Relaxed structures: amorphous BeCaO2 on GaN

The learned potential PET-MAD made the insulator by melting and quenching. DFT then relaxed each cell, the stacks only partly.

A periodic stack with two interfaces, and hydrogen caps where the channel is cut (Be34Ca34Ga120H18N120O77), relaxed in r2SCAN:
403
Lattice="9.5674 5.5237 0 -9.5674 5.5237 0 0 0 48.9778" pbc="T T T"
Ga 0.065 0.08 0.036
Ga -1.626 2.745 0.034
Ga -6.338 5.522 0.011
Ga -0.051 5.571 0.127
Ga 3.164 5.562 0.057
Ga 1.534 2.77 0.196
N 4.777 4.601 0.544
N 7.995 4.615 0.528
N 3.163 1.86 0.637
N -4.725 4.629 0.638
N 6.361 7.33 0.63
N -3.244 7.369 0.574
N 3.182 7.397 0.63
N -0.045 1.862 0.749
N -7.948 4.63 0.661
N -1.593 4.586 0.673
N 1.565 4.645 0.704
N -0.012 7.396 0.677
Ga 4.792 4.598 2.54
Ga 7.971 4.608 2.539
Ga -7.968 4.607 2.597
Ga -4.77 4.606 2.58
Ga -1.602 4.597 2.614
Ga 1.592 4.614 2.641
Ga -6.369 7.365 2.592
Ga -3.204 7.363 2.551
Ga 0 7.377 2.612
Ga 3.189 7.375 2.586
Ga 6.372 7.353 2.571
Ga -0.013 1.841 2.653
N 0 0 3.237
N -4.784 2.762 3.237
N -1.595 2.762 3.237
N 1.595 2.762 3.237
N 4.784 2.762 3.237
N -6.378 5.524 3.237
N -3.189 5.524 3.237
N 0 5.524 3.237
N 3.189 5.524 3.237
N 6.378 5.524 3.237
N -1.595 8.286 3.237
N 1.595 8.286 3.237
Ga 0 0 5.194
Ga -4.784 2.762 5.194
Ga -1.595 2.762 5.194
Ga 1.595 2.762 5.194
Ga 4.784 2.762 5.194
Ga -6.378 5.524 5.194
Ga -3.189 5.524 5.194
Ga 0 5.524 5.194
Ga 3.189 5.524 5.194
Ga 6.378 5.524 5.194
Ga -1.595 8.286 5.194
Ga 1.595 8.286 5.194
N -3.189 1.841 5.834
N 0 1.841 5.834
N 3.189 1.841 5.834
N -7.973 4.603 5.834
N -4.784 4.603 5.834
N -1.595 4.603 5.834
N 1.595 4.603 5.834
N 4.784 4.603 5.834
N 7.973 4.603 5.834
N -3.189 7.365 5.834
N 0 7.365 5.834
N 3.189 7.365 5.834
Ga -3.189 1.841 7.792
Ga 0 1.841 7.792
Ga 3.189 1.841 7.792
Ga -7.973 4.603 7.792
Ga -4.784 4.603 7.792
Ga -1.595 4.603 7.792
Ga 1.595 4.603 7.792
Ga 4.784 4.603 7.792
Ga 7.973 4.603 7.792
Ga -3.189 7.365 7.792
Ga 0 7.365 7.792
Ga 3.189 7.365 7.792
N 0 0 8.432
N -4.784 2.762 8.432
N -1.595 2.762 8.432
N 1.595 2.762 8.432
N 4.784 2.762 8.432
N -6.378 5.524 8.432
N -3.189 5.524 8.432
N 0 5.524 8.432
N 3.189 5.524 8.432
N 6.378 5.524 8.432
N -1.595 8.286 8.432
N 1.595 8.286 8.432
Ga 0 0 10.389
Ga -4.784 2.762 10.389
Ga -1.595 2.762 10.389
Ga 1.595 2.762 10.389
Ga 4.784 2.762 10.389
Ga -6.378 5.524 10.389
Ga -3.189 5.524 10.389
Ga 0 5.524 10.389
Ga 3.189 5.524 10.389
Ga 6.378 5.524 10.389
Ga -1.595 8.286 10.389
Ga 1.595 8.286 10.389
N -3.189 1.841 11.029
N 0 1.841 11.029
N 3.189 1.841 11.029
N -7.973 4.603 11.029
N -4.784 4.603 11.029
N -1.595 4.603 11.029
N 1.595 4.603 11.029
N 4.784 4.603 11.029
N 7.973 4.603 11.029
N -3.189 7.365 11.029
N 0 7.365 11.029
N 3.189 7.365 11.029
H -3.189 1.841 12.049
H 0 1.841 12.049
H 3.189 1.841 12.049
H -7.973 4.603 12.049
H -1.595 4.603 12.049
H 4.784 4.603 12.049
H -3.189 7.365 12.049
H 0 7.365 12.049
H 3.189 7.365 12.049
H -3.189 1.841 16.009
H 0 1.841 16.009
H 3.189 1.841 16.009
H -7.973 4.603 16.009
H -1.595 4.603 16.009
H 4.784 4.603 16.009
H -3.189 7.365 16.009
H 0 7.365 16.009
H 3.189 7.365 16.009
N -3.189 1.841 17.029
N 0 1.841 17.029
N 3.189 1.841 17.029
N -7.973 4.603 17.029
N -4.784 4.603 17.029
N -1.595 4.603 17.029
N 1.595 4.603 17.029
N 4.784 4.603 17.029
N 7.973 4.603 17.029
N -3.189 7.365 17.029
N 0 7.365 17.029
N 3.189 7.365 17.029
Ga 0 0 17.669
Ga -4.784 2.762 17.669
Ga -1.595 2.762 17.669
Ga 1.595 2.762 17.669
Ga 4.784 2.762 17.669
Ga -6.378 5.524 17.669
Ga -3.189 5.524 17.669
Ga 0 5.524 17.669
Ga 3.189 5.524 17.669
Ga 6.378 5.524 17.669
Ga -1.595 8.286 17.669
Ga 1.595 8.286 17.669
N 0 0 19.626
N -4.784 2.762 19.626
N -1.595 2.762 19.626
N 1.595 2.762 19.626
N 4.784 2.762 19.626
N -6.378 5.524 19.626
N -3.189 5.524 19.626
N 0 5.524 19.626
N 3.189 5.524 19.626
N 6.378 5.524 19.626
N -1.595 8.286 19.626
N 1.595 8.286 19.626
Ga -3.189 1.841 20.266
Ga 0 1.841 20.266
Ga 3.189 1.841 20.266
Ga -7.973 4.603 20.266
Ga -4.784 4.603 20.266
Ga -1.595 4.603 20.266
Ga 1.595 4.603 20.266
Ga 4.784 4.603 20.266
Ga 7.973 4.603 20.266
Ga -3.189 7.365 20.266
Ga 0 7.365 20.266
Ga 3.189 7.365 20.266
N -3.189 1.841 22.223
N 0 1.841 22.223
N 3.189 1.841 22.223
N -7.973 4.603 22.223
N -4.784 4.603 22.223
N -1.595 4.603 22.223
N 1.595 4.603 22.223
N 4.784 4.603 22.223
N 7.973 4.603 22.223
N -3.189 7.365 22.223
N 0 7.365 22.223
N 3.189 7.365 22.223
Ga 0 0 22.863
Ga -4.784 2.762 22.863
Ga -1.595 2.762 22.863
Ga 1.595 2.762 22.863
Ga 4.784 2.762 22.863
Ga -6.378 5.524 22.863
Ga -3.189 5.524 22.863
Ga 0 5.524 22.863
Ga 3.189 5.524 22.863
Ga 6.378 5.524 22.863
Ga -1.595 8.286 22.863
Ga 1.595 8.286 22.863
N 0 0 24.82
N -4.784 2.762 24.82
N -1.595 2.762 24.82
N 1.595 2.762 24.82
N 4.784 2.762 24.82
N -6.378 5.524 24.82
N -3.189 5.524 24.82
N 0 5.524 24.82
N 3.189 5.524 24.82
N 6.378 5.524 24.82
N -1.595 8.286 24.82
N 1.595 8.286 24.82
Ga -4.788 4.596 25.437
Ga -3.19 7.369 25.402
Ga 0.004 1.833 25.453
Ga 3.184 1.849 25.481
Ga -1.585 4.594 25.455
Ga 1.594 4.602 25.499
Ga 4.791 4.608 25.479
Ga 7.97 4.61 25.455
Ga 0.022 7.377 25.484
Ga 3.182 7.363 25.515
Ga 6.366 7.354 25.487
Ga 1.594 10.126 25.494
N -3.177 7.354 27.3
N 0.001 1.794 27.38
N -4.783 4.587 27.363
N -1.574 4.554 27.41
N 4.81 4.592 27.423
N 0.082 7.414 27.447
N -1.594 10.119 27.38
N 3.176 1.878 27.462
N -7.94 4.633 27.465
N 1.579 4.591 27.475
N 3.185 7.346 27.493
N 6.341 7.316 27.458
Ga -3.182 5.517 27.887
Ga -1.582 8.275 27.934
Ga -1.6 2.678 27.998
Ga -6.324 5.552 28.033
Ga -4.734 8.279 28.012
Ga 1.525 2.741 28.098
Ga -4.788 2.765 28.102
Ga 3.215 5.475 28.132
Ga 6.394 5.466 28.146
Ga -0.003 5.558 28.069
Ga -0.019 11.011 28.081
Ga 1.672 8.36 28.223
O -3.205 5.714 29.73
O -1.554 2.318 29.835
O -0.395 5.853 29.832
O -1.812 8.083 29.751
O -4.884 3.032 29.937
O 3.331 5.276 29.936
O 9.382 5.416 29.919
O -6.01 5.615 29.91
O -4.51 8.124 29.861
O 1.221 2.62 29.984
O 6.671 5.152 29.988
O 2.008 8.743 30.111
Be -1.851 6.499 30.215
Be -4.541 6.505 30.326
Be -3.011 8.946 30.394
Be -0.258 2.957 30.513
Be -6.013 4.032 30.479
Be 8.077 6.144 30.494
Ca -3.041 3.869 31.038
Ca 3.167 3.377 31.063
Ca -8.015 6.052 31.088
Ca 3.079 6.98 31.19
Be -0.265 5.429 31.392
Ca -0.178 8.225 31.369
O -0.657 3.907 31.632
O -1.706 6.39 31.81
O -4.415 6.474 31.885
O -2.876 8.788 31.966
O -1.45 0.88 32.079
O -5.76 4.174 32.179
Ca 6.049 5.471 32.241
O 0.928 6.211 32.186
Be -3.058 7.177 32.398
Be -5.163 5.541 32.792
O 4.866 7.287 32.867
O 1.835 1.74 33.017
O 2.655 4.301 32.975
Be 1.793 5.52 33.317
Be 4.168 8.57 33.278
Ca -1.389 2.894 33.528
Be 1.664 3.246 33.553
O -0.576 8.657 33.611
Be -2.267 8.799 33.559
Ca 8.922 5.346 33.891
O -2.954 7.387 34.008
Ca -0.79 6.183 34.086
O 6.718 4.653 34.265
O -5.181 5.757 34.321
O 0.427 3.744 34.38
O -2.587 4.716 34.361
Be -7.45 6.662 34.426
O 1.817 6.297 34.626
Be -6.197 4.684 34.743
O -7.718 5.107 34.721
O 3.671 8.707 34.745
Be -3.553 6.007 34.758
Ca 1.282 8.368 35.119
Ca 5.019 6.775 35.249
O -0.715 1.475 35.351
Ca 5.472 3.353 35.637
O 1.942 2.037 35.677
Be 0.374 2.725 35.654
Be 2.498 5.934 35.95
O 3.735 5.006 36.144
O -3.399 6.479 36.352
Ca -2.056 4.322 36.546
Be -1.655 1.28 36.593
O -3.001 1.981 36.715
O -0.742 6.593 36.663
Be -2.094 7.302 36.732
Ca -8.46 5.759 36.81
O -0.025 3.294 37.106
O -2.32 8.778 37.142
O 1.981 6.785 37.164
O 0.393 9.043 37.21
Ca 2.244 3.552 37.326
Be -1.078 9.629 37.397
Be 0.374 7.279 37.577
O 8.498 5.72 37.675
O -6.454 5.22 38.073
Ca -4.36 6.023 38.275
Ca 2.328 8.744 38.6
O -2.84 4.43 38.699
Be 2.063 6.25 38.746
Be -6.922 6.526 38.735
O 3.587 2.209 38.848
Be -0.46 1.067 38.899
Ca -3.461 2.3 38.98
O 1.113 1.051 39.066
Ca -0.576 4.048 39.233
O 1.788 4.771 39.234
O 0.749 7.178 39.209
O 3.54 6.885 39.462
O -1.329 1.897 39.813
Ca 3.719 4.167 40.04
Be 4.029 7.072 40.932
Ca 0.967 6.041 41.198
Ca 1.552 1.577 41.267
O 5.384 7.764 41.26
O -0.624 4.348 41.56
O 2.932 3.235 41.758
Ca -1.845 2.361 41.972
O 3.122 6.536 42.093
O -7.085 5.065 42.187
O -0.556 7.381 42.451
Ca 0.473 9.646 42.505
O -0.144 0.877 42.739
Ca -1.908 5.546 42.756
Ca -5.035 3.333 43.054
Be 2.78 3.324 43.229
Be -6.608 5.877 43.393
Be 3.405 6.055 43.537
O 2.206 1.79 43.769
Be 0.562 1.599 43.886
O -2.811 3.611 43.899
Be -0.433 7.498 43.959
O 3.085 4.585 44.095
O -5.597 5.322 44.392
O 0.498 8.614 44.499
O 3.858 7.114 44.627
O -1.041 6.39 44.92
O 0 2.155 45.163
Ca -1.249 4.107 45.571
Ca 1.532 6.79 45.747
Ca 6.196 7.426 45.851
Ca -6.314 3.736 46.005
Ca 4.412 4.693 46.006
Ca -4.316 6.295 46.009
Ca 2.343 1.669 46.126
Ca -0.377 9.616 46.28
Be -1.354 6.517 46.6
Be -0.205 1.91 46.71
O 4.454 2.677 46.95
O 6.297 5.476 46.946
O -2.584 5.542 47.078
O -1.502 7.964 47.136
O 1.488 8.48 47.149
O 0.309 0.489 47.198
O -1.559 2.558 47.179
O -4.716 2.885 47.16
O 2.684 5.364 47.208
O 0.087 5.526 47.161
O -6.128 5.582 47.178
O 1.162 3.068 47.346
Be 1.348 4.584 47.295
Ga 4.719 2.755 48.82
Ga 6.384 5.53 48.795
Ga -3.122 5.508 48.909
Ga -4.766 2.786 48.958
Ga -1.624 8.259 48.953
Ga 1.58 8.321 48.971

A periodic stack with two interfaces, and hydrogen caps where the channel is cut (Be34Ca34Ga120H18N120O77), relaxed in r2SCAN:
403
Lattice="9.5674 5.5237 0 -9.5674 5.5237 0 0 0 48.2516" pbc="T T T"
Ga -1.62 2.716 0.033
Ga 1.589 2.796 -0.002
Ga -0.012 5.527 0.008
Ga 3.159 5.529 0.002
Ga 6.351 5.511 0.027
Ga 4.781 8.259 0.015
Ga -9.562 5.525 0.35
N -4.788 4.595 0.619
N -1.604 4.58 0.614
N 4.765 4.576 0.601
N -6.392 7.354 0.595
N -3.181 7.369 0.55
N 0.001 7.366 0.632
N 3.162 7.381 0.622
N -1.602 10.108 0.619
N 0.006 1.847 0.661
N 1.573 4.613 0.706
N 6.364 7.334 0.716
N 1.6 10.121 0.678
Ga -3.194 7.365 2.529
Ga 3.194 1.844 2.556
Ga 0.003 1.866 2.635
Ga -7.951 4.592 2.636
Ga -4.777 4.603 2.572
Ga -1.598 4.607 2.571
Ga 1.591 4.61 2.61
Ga 4.774 4.591 2.562
Ga 0 7.364 2.578
Ga 3.186 7.365 2.578
Ga 6.373 7.363 2.621
Ga -1.616 10.111 2.619
N 0 0 3.237
N -4.784 2.762 3.237
N -1.595 2.762 3.237
N 1.595 2.762 3.237
N 4.784 2.762 3.237
N -6.378 5.524 3.237
N -3.189 5.524 3.237
N 0 5.524 3.237
N 3.189 5.524 3.237
N 6.378 5.524 3.237
N -1.595 8.286 3.237
N 1.595 8.286 3.237
Ga 0 0 5.194
Ga -4.784 2.762 5.194
Ga -1.595 2.762 5.194
Ga 1.595 2.762 5.194
Ga 4.784 2.762 5.194
Ga -6.378 5.524 5.194
Ga -3.189 5.524 5.194
Ga 0 5.524 5.194
Ga 3.189 5.524 5.194
Ga 6.378 5.524 5.194
Ga -1.595 8.286 5.194
Ga 1.595 8.286 5.194
N -3.189 1.841 5.834
N 0 1.841 5.834
N 3.189 1.841 5.834
N -7.973 4.603 5.834
N -4.784 4.603 5.834
N -1.595 4.603 5.834
N 1.595 4.603 5.834
N 4.784 4.603 5.834
N 7.973 4.603 5.834
N -3.189 7.365 5.834
N 0 7.365 5.834
N 3.189 7.365 5.834
Ga -3.189 1.841 7.792
Ga 0 1.841 7.792
Ga 3.189 1.841 7.792
Ga -7.973 4.603 7.792
Ga -4.784 4.603 7.792
Ga -1.595 4.603 7.792
Ga 1.595 4.603 7.792
Ga 4.784 4.603 7.792
Ga 7.973 4.603 7.792
Ga -3.189 7.365 7.792
Ga 0 7.365 7.792
Ga 3.189 7.365 7.792
N 0 0 8.432
N -4.784 2.762 8.432
N -1.595 2.762 8.432
N 1.595 2.762 8.432
N 4.784 2.762 8.432
N -6.378 5.524 8.432
N -3.189 5.524 8.432
N 0 5.524 8.432
N 3.189 5.524 8.432
N 6.378 5.524 8.432
N -1.595 8.286 8.432
N 1.595 8.286 8.432
Ga 0 0 10.389
Ga -4.784 2.762 10.389
Ga -1.595 2.762 10.389
Ga 1.595 2.762 10.389
Ga 4.784 2.762 10.389
Ga -6.378 5.524 10.389
Ga -3.189 5.524 10.389
Ga 0 5.524 10.389
Ga 3.189 5.524 10.389
Ga 6.378 5.524 10.389
Ga -1.595 8.286 10.389
Ga 1.595 8.286 10.389
N -3.189 1.841 11.029
N 0 1.841 11.029
N 3.189 1.841 11.029
N -7.973 4.603 11.029
N -4.784 4.603 11.029
N -1.595 4.603 11.029
N 1.595 4.603 11.029
N 4.784 4.603 11.029
N 7.973 4.603 11.029
N -3.189 7.365 11.029
N 0 7.365 11.029
N 3.189 7.365 11.029
H -3.189 1.841 12.049
H 0 1.841 12.049
H 3.189 1.841 12.049
H -7.973 4.603 12.049
H -1.595 4.603 12.049
H 4.784 4.603 12.049
H -3.189 7.365 12.049
H 0 7.365 12.049
H 3.189 7.365 12.049
H -3.189 1.841 16.009
H 0 1.841 16.009
H 3.189 1.841 16.009
H -7.973 4.603 16.009
H -1.595 4.603 16.009
H 4.784 4.603 16.009
H -3.189 7.365 16.009
H 0 7.365 16.009
H 3.189 7.365 16.009
N -3.189 1.841 17.029
N 0 1.841 17.029
N 3.189 1.841 17.029
N -7.973 4.603 17.029
N -4.784 4.603 17.029
N -1.595 4.603 17.029
N 1.595 4.603 17.029
N 4.784 4.603 17.029
N 7.973 4.603 17.029
N -3.189 7.365 17.029
N 0 7.365 17.029
N 3.189 7.365 17.029
Ga 0 0 17.669
Ga -4.784 2.762 17.669
Ga -1.595 2.762 17.669
Ga 1.595 2.762 17.669
Ga 4.784 2.762 17.669
Ga -6.378 5.524 17.669
Ga -3.189 5.524 17.669
Ga 0 5.524 17.669
Ga 3.189 5.524 17.669
Ga 6.378 5.524 17.669
Ga -1.595 8.286 17.669
Ga 1.595 8.286 17.669
N 0 0 19.626
N -4.784 2.762 19.626
N -1.595 2.762 19.626
N 1.595 2.762 19.626
N 4.784 2.762 19.626
N -6.378 5.524 19.626
N -3.189 5.524 19.626
N 0 5.524 19.626
N 3.189 5.524 19.626
N 6.378 5.524 19.626
N -1.595 8.286 19.626
N 1.595 8.286 19.626
Ga -3.189 1.841 20.266
Ga 0 1.841 20.266
Ga 3.189 1.841 20.266
Ga -7.973 4.603 20.266
Ga -4.784 4.603 20.266
Ga -1.595 4.603 20.266
Ga 1.595 4.603 20.266
Ga 4.784 4.603 20.266
Ga 7.973 4.603 20.266
Ga -3.189 7.365 20.266
Ga 0 7.365 20.266
Ga 3.189 7.365 20.266
N -3.189 1.841 22.223
N 0 1.841 22.223
N 3.189 1.841 22.223
N -7.973 4.603 22.223
N -4.784 4.603 22.223
N -1.595 4.603 22.223
N 1.595 4.603 22.223
N 4.784 4.603 22.223
N 7.973 4.603 22.223
N -3.189 7.365 22.223
N 0 7.365 22.223
N 3.189 7.365 22.223
Ga 0 0 22.863
Ga -4.784 2.762 22.863
Ga -1.595 2.762 22.863
Ga 1.595 2.762 22.863
Ga 4.784 2.762 22.863
Ga -6.378 5.524 22.863
Ga -3.189 5.524 22.863
Ga 0 5.524 22.863
Ga 3.189 5.524 22.863
Ga 6.378 5.524 22.863
Ga -1.595 8.286 22.863
Ga 1.595 8.286 22.863
N 0 0 24.82
N -4.784 2.762 24.82
N -1.595 2.762 24.82
N 1.595 2.762 24.82
N 4.784 2.762 24.82
N -6.378 5.524 24.82
N -3.189 5.524 24.82
N 0 5.524 24.82
N 3.189 5.524 24.82
N 6.378 5.524 24.82
N -1.595 8.286 24.82
N 1.595 8.286 24.82
Ga -0.005 1.841 25.428
Ga 3.19 1.849 25.413
Ga -4.77 4.598 25.439
Ga 4.775 4.608 25.447
Ga 1.59 10.125 25.419
Ga -3.191 1.858 25.498
Ga -1.588 4.604 25.529
Ga 1.6 4.621 25.515
Ga -3.182 7.369 25.519
Ga -0.015 7.358 25.517
Ga 3.2 7.371 25.464
Ga -1.593 10.11 25.475
N 0.004 1.838 27.339
N 3.182 1.863 27.329
N -7.969 4.603 27.337
N -4.755 4.621 27.353
N 4.765 4.631 27.377
N 3.223 7.405 27.395
N -1.59 10.093 27.414
N -3.192 1.887 27.481
N -1.573 4.601 27.527
N 1.643 4.638 27.546
N -0.022 7.342 27.489
N -3.195 7.393 27.508
Ga -6.37 5.517 27.852
Ga 1.574 2.739 27.956
Ga 4.745 2.811 28.01
Ga 6.388 5.52 27.971
Ga 1.594 8.301 27.977
Ga 0.005 11.03 27.984
Ga -1.537 2.717 28.111
Ga -4.795 2.845 28.136
Ga -3.211 5.534 28.13
Ga 3.276 5.625 28.12
Ga 0.017 5.52 28.247
Ga -1.585 8.297 28.268
O -6.198 5.78 29.689
O 0.099 0.079 29.778
O 1.673 2.342 29.838
O 4.233 2.869 29.836
O 6.217 5.375 29.761
O 1.738 8.334 29.787
O -1.142 2.472 29.936
O -3.437 5.296 29.946
Be -6.414 7.305 29.882
O -5.141 3.203 29.964
O 3.541 6.055 30.022
O 0.112 5.37 30.134
O -1.576 8.207 30.116
Be 0.329 1.552 30.383
Be -4.931 4.918 30.399
Be 3.141 7.824 30.429
Be 4.992 5.698 30.632
Ca -1.806 4.265 31.034
Ca 2.125 4.323 30.977
Ca -7.732 4.836 31.103
Ca 7.674 6.283 31.237
Ca 0.269 7.368 31.16
Ca -3.554 8.668 31.164
O 0.322 1.126 31.932
O -5.345 5.212 31.93
O 2.744 8.05 31.958
O 5.519 5.414 32.054
O -2.644 2.794 32.876
Ca -4.931 3.325 32.984
O 1.923 3.804 33.031
O -4.219 7.526 33.006
Be -4.861 6.127 33.071
Be 2.46 7.112 33.128
O 0.991 6.906 33.552
Ca 0.584 2.257 33.722
Ca 5.838 6.061 34.09
O 3.693 6.899 34.113
Be -2.158 3.153 34.296
Be -3.797 8.113 34.37
O -4.771 5.328 34.459
Ca 3.032 4.503 34.771
O 5.583 4.03 34.939
O -2.21 4.584 34.923
Be -3.326 5.657 34.857
Ca -0.601 6.334 35.087
O -1.571 2.027 35.197
O -2.918 7.097 35.263
Ca 2.139 7.709 35.613
O 0.95 1.159 35.83
O 0.696 3.815 36.101
Be -0.455 1.677 36.229
Be 1.62 2.549 36.234
O -0.028 8.204 36.269
O 3.116 2.614 36.369
Ca -5.768 5.942 36.636
Ca -2.684 8.881 36.716
O 2.416 5.821 36.76
O 3.014 9.262 36.924
Ca -1.6 3.878 37.085
Ca 0.867 10.199 37.211
Be 1.072 4.986 37.276
O -0.399 5.924 37.519
Be -0.181 7.494 37.62
O 8.101 4.979 37.731
O -0.704 1.917 37.762
Ca 3.535 4.158 37.964
Be 7.714 6.448 37.994
Ca 4.042 7.607 38.202
O 6.338 7.061 38.428
O 5.593 3.464 38.539
O 1.322 4.233 38.702
O -7.519 5.63 38.911
O -4.836 5.759 38.926
O -0.22 8.43 38.883
Be -1.064 9.757 39.062
Be -6.185 4.97 39.21
O -2.747 4.001 39.294
Ca 1.042 2.039 39.419
Be -2.867 2.506 39.67
O 3.502 5.828 39.679
Be -4.098 4.684 39.849
Ca 5.845 5.294 39.834
Ca -0.874 5.425 39.807
O -5.728 3.603 39.932
Be 1.955 4.892 40.028
Ca -4.088 7.572 40.188
O 8.081 4.978 40.314
Ca 1.64 8.073 40.372
O 1.039 5.93 40.804
O -2.874 1.781 41.048
O 2.39 3.585 41.027
O -1.928 6.904 41.241
O -0.075 1.513 41.268
Be 8.112 6.286 41.27
O -3.984 5.129 41.458
O 5.639 4.053 41.668
Ca 3.447 5.546 41.996
Ca -1.492 9.004 41.981
O 0.712 9.209 42.032
Be 0.129 2.69 42.235
Ca -5.148 3.098 42.152
Be -2.907 6.238 42.248
O -0.792 3.917 42.266
Be 2.481 3.15 42.495
Be -4.951 5.81 42.52
Ca -0.054 6.015 42.733
O 2.509 7.5 42.691
Ca -8.34 5.681 42.75
O 7.675 5.823 42.833
Be 6.563 7.137 42.774
O -4.236 7.152 42.77
Be 5.138 3.198 42.944
Be -2.202 4.107 42.85
Be 6.201 5.047 42.889
Be 1.271 8.277 43.125
O 1.338 2.434 43.222
O 5.247 6.278 43.17
O -5.998 5.1 43.307
O 3.641 3.601 43.447
O -3.078 3.042 43.52
O -2.26 5.558 43.551
O 6.356 3.833 43.976
O 0.128 7.821 44.127
O -8.787 5.391 44.993
Ca 2.661 1.857 45.1
Ca 8.12 5.023 45.054
Ca -3.032 7.352 45.097
Ca -4.812 4.282 45.201
Ca 4.6 4.873 45.197
Ca -1.43 4.232 45.353
Be 0.1 8.045 45.638
Be -7.873 4.606 45.89
Be 1.515 4.679 46.324
O -3.163 5.387 46.33
Be 6.366 7.275 46.309
O -4.875 8.207 46.258
O -1.317 8.369 46.315
O 1.432 3.124 46.45
O -6.547 5.304 46.399
O 0.161 5.459 46.406
O 6.39 5.71 46.429
O 1.345 8.671 46.411
O -1.813 2.402 46.483
O 2.853 5.403 46.461
O 5.035 8.025 46.464
Ga -4.808 8.263 48.08
Ga -6.374 5.511 48.229
Ga -3.196 5.501 48.157
Ga -1.562 8.265 48.153
Ga 1.579 8.286 48.21
